Relaxed structures: Im-3m Na(110) on Immm Nb3B4(101)

12 cells of Na(110) on 6 of Nb3B4(101), with [1-12] along [010]; the film is strained by −0.5% and −3.4% in the plane and +1.7% along its normal. The learned potential PET-MAD placed the film on the substrate, for up to three pairs of terminations. DFT then relaxed up to 6 Å on each side of the interface, with the rest of the substrate held and the rest of the film rigid, and the same atoms of each slab alone.

The interface (B96Na48Nb72), relaxed in r2SCAN+rVV10:
216
Lattice="9.8947 0 0 0 14.4157 0 0 0 35.84" pbc="T T F"
Nb 0.002 0.024 6.712
Nb 3.3 0.024 6.712
Nb 6.598 0.024 6.712
Nb 1.651 7.232 6.712
Nb 4.949 7.232 6.712
Nb 8.248 7.232 6.712
B 1.65 1.546 7.139
B 4.949 1.546 7.139
B 8.247 1.546 7.139
B 0.001 8.754 7.139
B 3.299 8.754 7.139
B 6.598 8.754 7.139
B 1.649 3.254 7.515
B 4.948 3.254 7.515
B 8.246 3.254 7.515
B 0 10.462 7.515
B 3.299 10.462 7.515
B 6.597 10.462 7.515
Nb 0 4.931 7.758
Nb 3.299 4.931 7.758
Nb 6.597 4.931 7.758
Nb 1.65 12.138 7.758
Nb 4.948 12.138 7.758
Nb 8.246 12.138 7.758
B 1.65 0.244 8.373
B 4.948 0.244 8.373
B 8.246 0.244 8.373
B 0.001 7.452 8.373
B 3.299 7.452 8.373
B 6.597 7.452 8.373
Nb 0 2.08 8.772
Nb 3.299 2.08 8.772
Nb 6.597 2.08 8.772
Nb 1.649 9.288 8.772
Nb 4.948 9.288 8.772
Nb 8.246 9.288 8.772
B 1.649 3.9 9.176
B 4.947 3.9 9.176
B 8.245 3.9 9.176
B 0 11.108 9.176
B 3.298 11.108 9.176
B 6.596 11.108 9.176
Nb 1.649 6.373 9.686
Nb 4.947 6.373 9.686
Nb 8.246 6.373 9.686
Nb 0 13.581 9.686
Nb 3.298 13.581 9.686
Nb 6.596 13.581 9.686
B 1.648 0.83 10.114
B 4.947 0.83 10.114
B 8.245 0.83 10.114
B -0.001 8.038 10.114
B 3.297 8.038 10.114
B 6.596 8.038 10.114
B 1.649 2.599 10.509
B 4.947 2.599 10.509
B 8.246 2.599 10.509
B 0 9.806 10.509
B 3.298 9.806 10.509
B 6.596 9.806 10.509
Nb 0 4.254 10.862
Nb 3.298 4.254 10.862
Nb 6.596 4.254 10.862
Nb 1.649 11.462 10.862
Nb 4.947 11.462 10.862
Nb 8.245 11.462 10.862
B 0 6.755 11.42
B 3.298 6.755 11.42
B 6.597 6.755 11.42
B 1.649 13.963 11.42
B 4.948 13.963 11.42
B 8.246 13.963 11.42
Nb 0.001 1.365 11.83
Nb 3.3 1.365 11.83
Nb 6.598 1.365 11.83
Nb 1.65 8.573 11.83
Nb 4.949 8.573 11.83
Nb 8.247 8.573 11.83
B 1.649 3.188 12.228
B 4.947 3.188 12.228
B 8.245 3.188 12.228
B 0 10.396 12.228
B 3.298 10.396 12.228
B 6.596 10.396 12.228
Nb 1.649 5.694 12.787
Nb 4.947 5.694 12.787
Nb 8.245 5.694 12.787
Nb 0 12.902 12.787
Nb 3.298 12.902 12.787
Nb 6.596 12.902 12.787
B 1.649 0.147 13.154
B 4.947 0.147 13.154
B 8.245 0.147 13.154
B 0.001 7.355 13.154
B 3.299 7.355 13.154
B 6.597 7.355 13.154
B 1.649 1.907 13.559
B 4.947 1.907 13.559
B 8.245 1.907 13.559
B 0.001 9.114 13.558
B 3.299 9.114 13.558
B 6.597 9.114 13.559
Nb 0 3.559 13.935
Nb 3.298 3.559 13.935
Nb 6.596 3.559 13.935
Nb 1.65 10.767 13.935
Nb 4.948 10.767 13.935
Nb 8.246 10.767 13.935
B 0.001 6.077 14.471
B 3.299 6.078 14.471
B 6.597 6.077 14.471
B 1.649 13.285 14.471
B 4.947 13.285 14.471
B 8.245 13.285 14.471
Nb -0.001 0.693 14.894
Nb 3.297 0.693 14.895
Nb 6.596 0.693 14.895
Nb 1.651 7.901 14.894
Nb 4.949 7.901 14.894
Nb 8.247 7.9 14.895
B 1.648 2.507 15.322
B 4.946 2.506 15.322
B 8.244 2.506 15.322
B 0.002 9.714 15.322
B 3.3 9.715 15.322
B 6.598 9.714 15.322
Nb 1.649 4.98 15.861
Nb 4.948 4.979 15.861
Nb 8.246 4.979 15.861
Nb 0 12.187 15.861
Nb 3.299 12.187 15.861
Nb 6.596 12.187 15.861
B 0.002 6.656 16.197
B 3.3 6.656 16.197
B 6.598 6.655 16.197
B 1.648 13.864 16.197
B 4.947 13.863 16.198
B 8.244 13.864 16.197
B 1.648 1.208 16.588
B 4.947 1.207 16.589
B 8.244 1.208 16.589
B 0.002 8.416 16.588
B 3.3 8.416 16.588
B 6.598 8.415 16.588
Nb 3.296 2.877 17.076
Nb 6.593 2.876 17.076
Nb 9.892 2.876 17.075
Nb 1.654 10.085 17.076
Nb 4.95 10.084 17.076
Nb 8.249 10.084 17.074
B 0.001 5.425 17.473
B 3.299 5.425 17.472
B 6.597 5.424 17.473
B 1.65 12.633 17.474
B 4.947 12.632 17.473
B 8.244 12.632 17.472
Nb 1.652 7.204 17.826
Nb 4.949 7.202 17.826
Nb 8.246 7.201 17.827
Nb 3.297 14.411 17.826
Nb 6.596 14.408 17.83
Nb 9.893 14.411 17.826
B 1.638 1.694 18.257
B 4.936 1.695 18.256
B 8.234 1.694 18.257
B 0.012 8.902 18.256
B 3.311 8.902 18.256
B 6.609 8.902 18.256
Na 1.658 4.494 19.471
Na 4.948 4.508 19.51
Na 8.249 4.471 19.482
Na 3.307 11.713 19.509
Na 6.589 11.678 19.489
Na 9.888 11.691 19.464
Na 3.17 1.595 20.475
Na 6.462 1.569 20.478
Na 9.776 1.569 20.489
Na 1.779 8.816 20.479
Na 5.09 8.753 20.485
Na 8.382 8.771 20.48
Na 7.778 13.245 22.736
Na 7.268 5.978 22.87
Na 3.824 6.729 23.046
Na 4.407 13.846 23.04
Na 0.783 4.43 23.057
Na 0.861 11.614 23.059
Na 4.234 3.221 23.322
Na 3.964 10.384 23.325
Na 1.125 0.769 23.496
Na 7.636 2.368 23.476
Na 0.568 8.078 23.501
Na 7.272 9.775 23.454
Na 5.796 0.921 26.23
Na 2.498 2.123 26.23
Na 9.094 3.324 26.23
Na 5.796 4.525 26.23
Na 2.498 5.727 26.23
Na 9.094 6.928 26.23
Na 5.796 8.129 26.23
Na 2.498 9.331 26.23
Na 9.094 10.532 26.23
Na 5.796 11.733 26.23
Na 2.498 12.934 26.23
Na 9.094 14.136 26.23
Na 0.846 0.922 29.178
Na 7.442 2.123 29.178
Na 4.144 3.325 29.178
Na 0.846 4.526 29.178
Na 7.442 5.727 29.178
Na 4.144 6.929 29.178
Na 0.846 8.13 29.178
Na 7.442 9.331 29.178
Na 4.144 10.533 29.178
Na 0.846 11.734 29.178
Na 7.442 12.935 29.178
Na 4.144 14.136 29.178

The strained slab of Im-3m Na(110) alone (Na48), relaxed in r2SCAN+rVV10:
48
Lattice="9.8947 0 0 0 14.4157 0 0 0 22.4" pbc="T T F"
Na 5.682 0.959 6.812
Na 2.421 2.185 6.75
Na 9.011 3.366 6.789
Na 5.718 4.554 6.796
Na 2.447 5.778 6.779
Na 9.034 6.967 6.784
Na 5.723 8.16 6.773
Na 2.424 9.379 6.782
Na 9.028 10.584 6.775
Na 5.701 11.772 6.772
Na 2.397 12.991 6.798
Na 8.987 14.193 6.781
Na 0.783 0.976 9.717
Na 7.375 2.157 9.729
Na 4.077 3.362 9.73
Na 0.787 4.575 9.721
Na 7.38 5.766 9.731
Na 4.076 6.969 9.728
Na 0.783 8.185 9.73
Na 7.374 9.372 9.719
Na 4.076 10.577 9.722
Na 0.774 11.786 9.728
Na 7.371 12.969 9.725
Na 4.065 14.167 9.735
Na 5.803 0.922 12.701
Na 2.504 2.123 12.701
Na 9.101 3.325 12.701
Na 5.803 4.526 12.701
Na 2.504 5.727 12.701
Na 9.101 6.928 12.701
Na 5.803 8.13 12.701
Na 2.504 9.331 12.701
Na 9.101 10.533 12.701
Na 5.803 11.734 12.701
Na 2.504 12.935 12.701
Na 9.101 14.136 12.701
Na 0.852 0.923 15.65
Na 7.449 2.124 15.65
Na 4.151 3.325 15.65
Na 0.852 4.527 15.65
Na 7.449 5.728 15.65
Na 4.151 6.929 15.65
Na 0.852 8.13 15.65
Na 7.449 9.332 15.65
Na 4.151 10.533 15.65
Na 0.852 11.734 15.65
Na 7.449 12.936 15.65
Na 4.151 14.137 15.65

The interface (B96Na48Nb72), relaxed in r2SCAN+rVV10:
216
Lattice="9.8947 0 0 0 14.4157 0 0 0 35.84" pbc="T T F"
B 1.651 1.125 6.622
B 4.949 1.125 6.622
B 8.247 1.125 6.622
B 0.001 8.333 6.622
B 3.3 8.333 6.622
B 6.598 8.333 6.622
Nb 3.295 2.786 6.953
Nb 6.593 2.786 6.953
Nb 9.891 2.786 6.953
Nb 1.646 9.994 6.953
Nb 4.944 9.994 6.953
Nb 8.242 9.994 6.953
B 1.647 4.507 7.385
B 4.946 4.507 7.385
B 8.244 4.507 7.385
B 3.297 11.714 7.385
B 6.595 11.714 7.385
B 9.893 11.714 7.385
Nb 1.649 7.087 7.683
Nb 4.947 7.087 7.683
Nb 8.245 7.087 7.683
Nb -0.001 14.295 7.683
Nb 3.298 14.295 7.683
Nb 6.596 14.295 7.683
B 1.648 1.56 8.269
B 4.946 1.56 8.269
B 8.244 1.56 8.269
B 3.297 8.768 8.269
B 6.595 8.768 8.269
B 9.893 8.768 8.269
B 1.649 3.3 8.653
B 4.947 3.3 8.653
B 8.245 3.3 8.653
B -0.001 10.508 8.653
B 3.298 10.508 8.653
B 6.596 10.508 8.653
Nb 0 4.977 8.952
Nb 3.298 4.977 8.952
Nb 6.596 4.977 8.952
Nb 1.649 12.185 8.952
Nb 4.947 12.185 8.952
Nb 8.246 12.185 8.952
B 1.649 0.231 9.492
B 4.948 0.231 9.492
B 8.246 0.231 9.492
B 0 7.439 9.492
B 3.298 7.439 9.492
B 6.597 7.439 9.492
Nb 0 2.042 9.932
Nb 3.298 2.042 9.932
Nb 6.596 2.042 9.932
Nb 1.649 9.25 9.932
Nb 4.947 9.25 9.932
Nb 8.245 9.25 9.932
B 1.648 3.883 10.364
B 4.946 3.883 10.364
B 8.244 3.883 10.364
B 3.297 11.091 10.364
B 6.595 11.091 10.364
B 9.893 11.091 10.364
Nb 1.649 6.397 10.882
Nb 4.947 6.397 10.882
Nb 8.245 6.397 10.882
Nb 0 13.604 10.882
Nb 3.298 13.604 10.882
Nb 6.596 13.604 10.882
B 1.648 0.83 11.262
B 4.946 0.83 11.262
B 8.245 0.83 11.262
B 3.297 8.037 11.262
B 6.595 8.037 11.262
B 9.894 8.037 11.262
B 1.649 2.594 11.666
B 4.947 2.594 11.666
B 8.245 2.594 11.666
B 0 9.802 11.666
B 3.298 9.802 11.666
B 6.596 9.802 11.666
Nb 0 4.252 12.026
Nb 3.298 4.252 12.026
Nb 6.596 4.252 12.026
Nb 1.649 11.46 12.026
Nb 4.947 11.46 12.026
Nb 8.245 11.46 12.026
B 0 6.758 12.586
B 3.298 6.758 12.586
B 6.596 6.758 12.586
B 1.649 13.965 12.586
B 4.947 13.965 12.586
B 8.245 13.965 12.586
Nb 0.001 1.372 12.978
Nb 3.298 1.373 12.978
Nb 6.598 1.373 12.976
Nb 1.648 8.584 12.979
Nb 4.945 8.584 12.978
Nb 8.245 8.584 12.978
B 1.649 3.174 13.391
B 4.949 3.175 13.39
B 8.247 3.174 13.391
B 0 10.385 13.398
B 3.296 10.384 13.398
B 6.594 10.385 13.396
Nb 1.647 5.691 13.948
Nb 4.947 5.691 13.947
Nb 8.245 5.69 13.949
Nb 0.003 12.897 13.959
Nb 3.298 12.898 13.959
Nb 6.597 12.898 13.955
B 1.651 0.136 14.319
B 4.949 0.138 14.314
B 8.249 0.137 14.314
B 3.295 7.347 14.31
B 6.594 7.347 14.309
B 9.893 7.348 14.31
B 1.65 1.9 14.71
B 4.95 1.903 14.706
B 8.25 1.901 14.71
B 3.295 9.11 14.715
B 6.593 9.112 14.71
B 9.893 9.112 14.715
Nb 0.002 3.574 15.103
Nb 3.3 3.575 15.097
Nb 6.601 3.576 15.1
Nb 1.647 10.784 15.12
Nb 4.941 10.785 15.115
Nb 8.244 10.784 15.112
B 3.296 6.056 15.652
B 6.597 6.059 15.653
B 9.891 6.059 15.654
B 1.654 13.264 15.681
B 4.949 13.271 15.668
B 8.25 13.264 15.665
Nb 3.302 0.673 16.049
Nb 6.602 0.673 16.043
Nb 1.643 7.876 16.048
Nb 4.942 7.878 16.043
Nb 8.241 7.879 16.043
Nb 0.007 0.668 16.052
B 1.653 2.494 16.444
B 4.955 2.498 16.437
B 8.252 2.495 16.446
B 3.292 9.696 16.463
B 6.586 9.701 16.451
B 9.885 9.701 16.461
Nb 1.645 4.991 17.023
Nb 4.951 4.993 17.021
Nb 8.245 4.995 17.035
Nb 6.594 12.208 17.043
Nb 0.005 12.2 17.057
Nb 3.307 12.207 17.054
B 3.296 6.701 17.309
B 6.596 6.713 17.309
B 9.884 6.71 17.312
B 4.952 13.934 17.333
B 8.246 13.924 17.322
B 1.665 13.928 17.355
B 1.662 1.217 17.708
B 4.958 1.224 17.687
B 8.252 1.211 17.695
B 3.295 8.39 17.709
B 6.588 8.409 17.692
B 9.876 8.404 17.704
Nb 3.311 2.849 18.05
Nb 0.013 2.813 18.072
Nb 6.605 2.821 18.067
Nb 1.639 9.977 18.102
Nb 4.931 10.002 18.093
Nb 8.217 10.023 18.074
Na 6.627 0.057 19.512
Na 1.608 7.037 19.469
Na 4.99 7.064 19.456
Na 8.21 7.141 19.514
Na 9.83 14.351 19.522
Na 3.43 0.33 19.635
Na 2.384 12.119 20.272
Na 6.22 11.496 20.57
Na 1.816 3.885 20.739
Na 8.417 3.929 20.72
Na 5.112 3.987 20.713
Na 9.566 10.407 20.927
Na 3.433 9.317 21.347
Na 6.679 8.894 23.031
Na 1.019 0.191 23.116
Na 7.411 1.451 23.092
Na 0.245 7.447 23.089
Na 3.642 6.29 23.329
Na 4.407 13.069 23.32
Na 3.984 2.379 23.441
Na 7.052 5.321 23.55
Na 7.937 12.336 23.486
Na 1.391 10.887 23.706
Na 0.557 3.902 23.756
Na 5.713 0.25 26.399
Na 2.415 1.452 26.399
Na 9.011 2.653 26.399
Na 5.713 3.854 26.399
Na 2.415 5.055 26.399
Na 9.011 6.257 26.399
Na 5.713 7.458 26.399
Na 2.415 8.659 26.399
Na 9.011 9.861 26.399
Na 5.713 11.062 26.399
Na 2.415 12.263 26.399
Na 9.011 13.465 26.399
Na 0.763 0.251 29.347
Na 7.36 1.452 29.347
Na 4.061 2.653 29.347
Na 0.763 3.855 29.347
Na 7.36 5.056 29.347
Na 4.061 6.257 29.347
Na 0.763 7.459 29.347
Na 7.36 8.66 29.347
Na 4.061 9.861 29.347
Na 0.763 11.063 29.347
Na 7.36 12.264 29.347
Na 4.061 13.465 29.347

The interface (B96Na48Nb72), relaxed in r2SCAN+rVV10:
216
Lattice="9.8947 0 0 0 14.4157 0 0 0 35.84" pbc="T T F"
B 1.651 3.39 6.633
B 4.95 3.39 6.633
B 8.248 3.39 6.633
B 0.002 10.598 6.633
B 3.301 10.598 6.633
B 6.599 10.598 6.633
Nb 0.001 4.859 6.857
Nb 3.299 4.859 6.857
Nb 6.597 4.859 6.857
Nb 1.65 12.067 6.857
Nb 4.948 12.067 6.857
Nb 8.246 12.067 6.857
B 1.649 0.242 7.519
B 4.948 0.242 7.519
B 8.246 0.242 7.519
B 0 7.45 7.519
B 3.298 7.45 7.519
B 6.597 7.45 7.519
Nb 3.297 2.048 7.765
Nb 6.595 2.048 7.765
Nb 9.893 2.048 7.765
Nb 1.648 9.256 7.765
Nb 4.946 9.256 7.765
Nb 8.244 9.256 7.765
B 1.648 3.909 8.268
B 4.946 3.909 8.268
B 8.245 3.909 8.268
B 3.297 11.116 8.268
B 6.595 11.116 8.268
B 9.894 11.116 8.268
Nb 1.649 6.392 8.725
Nb 4.947 6.392 8.725
Nb 8.245 6.392 8.725
Nb -0.001 13.6 8.725
Nb 3.298 13.6 8.725
Nb 6.596 13.6 8.725
B 1.648 0.844 9.155
B 4.946 0.844 9.155
B 8.245 0.844 9.155
B -0.001 8.052 9.155
B 3.297 8.052 9.155
B 6.596 8.052 9.155
B 1.649 2.592 9.534
B 4.947 2.592 9.534
B 8.245 2.592 9.534
B -0.001 9.8 9.534
B 3.298 9.8 9.534
B 6.596 9.8 9.534
Nb -0.001 4.257 9.899
Nb 3.298 4.257 9.899
Nb 6.596 4.257 9.899
Nb 1.649 11.464 9.899
Nb 4.947 11.464 9.899
Nb 8.245 11.464 9.899
B 0 6.762 10.479
B 3.298 6.762 10.479
B 6.596 6.762 10.479
B 1.649 13.97 10.479
B 4.947 13.97 10.479
B 8.245 13.97 10.479
Nb 0.001 1.365 10.873
Nb 3.299 1.365 10.873
Nb 6.597 1.365 10.873
Nb 1.65 8.572 10.873
Nb 4.948 8.572 10.873
Nb 8.246 8.572 10.873
B 1.648 3.182 11.28
B 4.946 3.182 11.28
B 8.245 3.182 11.28
B 3.297 10.389 11.28
B 6.595 10.389 11.28
B 9.894 10.389 11.28
Nb 1.649 5.694 11.835
Nb 4.947 5.694 11.835
Nb 8.245 5.694 11.835
Nb 0 12.902 11.835
Nb 3.298 12.902 11.835
Nb 6.596 12.902 11.835
B 1.649 0.146 12.205
B 4.947 0.146 12.205
B 8.245 0.146 12.205
B 0 7.354 12.205
B 3.298 7.354 12.205
B 6.596 7.354 12.205
B 1.649 1.908 12.599
B 4.947 1.908 12.599
B 8.245 1.908 12.599
B 0 9.116 12.599
B 3.298 9.116 12.599
B 6.596 9.116 12.599
Nb 0 3.563 12.959
Nb 3.297 3.564 12.959
Nb 6.596 3.563 12.959
Nb 1.649 10.771 12.959
Nb 4.947 10.771 12.959
Nb 8.246 10.771 12.959
B -0.001 6.085 13.528
B 3.297 6.085 13.528
B 6.595 6.084 13.528
B 1.65 13.293 13.528
B 4.948 13.292 13.528
B 8.247 13.292 13.528
Nb 0.001 0.689 13.933
Nb 3.299 0.689 13.934
Nb 6.597 0.689 13.932
Nb 1.649 7.897 13.933
Nb 4.946 7.897 13.933
Nb 8.245 7.897 13.932
B 1.649 2.496 14.328
B 4.946 2.496 14.328
B 8.245 2.496 14.327
B 0 9.704 14.328
B 3.298 9.704 14.328
B 6.597 9.704 14.327
Nb 1.647 5.012 14.895
Nb 4.944 5.011 14.894
Nb 8.243 5.012 14.893
Nb 0.003 12.22 14.895
Nb 3.301 12.22 14.894
Nb 6.599 12.219 14.894
B 3.295 6.678 15.271
B 6.593 6.678 15.269
B 9.893 6.679 15.27
B 1.652 13.887 15.271
B 4.949 13.886 15.27
B 8.248 13.886 15.27
B 1.651 1.225 15.686
B 4.948 1.225 15.684
B 8.247 1.224 15.683
B -0.001 8.433 15.685
B 3.297 8.433 15.685
B 6.595 8.432 15.682
Nb 3.297 2.885 16.069
Nb 6.594 2.883 16.067
Nb 9.893 2.884 16.067
Nb 1.651 10.092 16.067
Nb 4.949 10.091 16.066
Nb 8.247 10.091 16.067
B 3.295 5.356 16.548
B 6.592 5.356 16.547
B 9.892 5.356 16.544
B 1.653 12.564 16.547
B 4.952 12.564 16.546
B 8.249 12.564 16.548
Nb 1.644 7.192 16.987
Nb 4.941 7.189 16.983
Nb 8.238 7.188 16.98
Nb 0.007 14.398 16.985
Nb 3.305 14.399 16.986
Nb 6.603 14.396 16.981
B 1.649 1.858 17.33
B 4.946 1.856 17.329
B 8.244 1.855 17.326
B 0.002 9.065 17.33
B 3.299 9.065 17.329
B 6.596 9.062 17.326
Nb 1.645 4.378 17.911
Nb 4.946 4.374 17.912
Nb 8.24 4.372 17.902
Nb 0.003 11.582 17.909
Nb 3.305 11.583 17.906
Nb 6.599 11.581 17.909
B 3.281 5.878 18.194
B 6.58 5.878 18.194
B 9.872 5.874 18.188
B 1.669 13.081 18.193
B 4.968 13.085 18.191
B 8.263 13.084 18.194
Na 6.58 1.943 19.568
Na 3.285 2.007 19.605
Na 9.889 2.018 19.554
Na 4.96 9.171 19.579
Na 8.245 9.158 19.551
Na 1.677 9.258 19.598
Na 1.087 6.008 20.542
Na 7.69 5.776 20.594
Na 4.388 5.877 20.577
Na 7.155 13.05 20.582
Na 3.846 13.091 20.568
Na 0.528 13.159 20.555
Na 8.955 1.918 23.032
Na 5.793 3.375 22.988
Na 9.173 9.111 23.042
Na 5.832 10.543 22.978
Na 2.465 4.114 23.21
Na 2.309 0.633 23.273
Na 2.587 7.818 23.294
Na 2.413 11.362 23.257
Na 5.933 7.019 23.471
Na 5.669 14.266 23.475
Na 9.176 5.521 23.617
Na 8.987 12.764 23.612
Na 7.436 0.757 26.287
Na 4.138 1.958 26.287
Na 0.839 3.159 26.287
Na 7.436 4.361 26.287
Na 4.138 5.562 26.287
Na 0.839 6.763 26.287
Na 7.436 7.965 26.287
Na 4.138 9.166 26.287
Na 0.839 10.367 26.287
Na 7.436 11.569 26.287
Na 4.138 12.77 26.287
Na 0.839 13.971 26.287
Na 2.486 0.757 29.236
Na 9.082 1.959 29.236
Na 5.784 3.16 29.236
Na 2.486 4.361 29.236
Na 9.082 5.563 29.236
Na 5.784 6.764 29.236
Na 2.486 7.965 29.236
Na 9.082 9.166 29.236
Na 5.784 10.368 29.236
Na 2.486 11.569 29.236
Na 9.082 12.771 29.236
Na 5.784 13.972 29.236
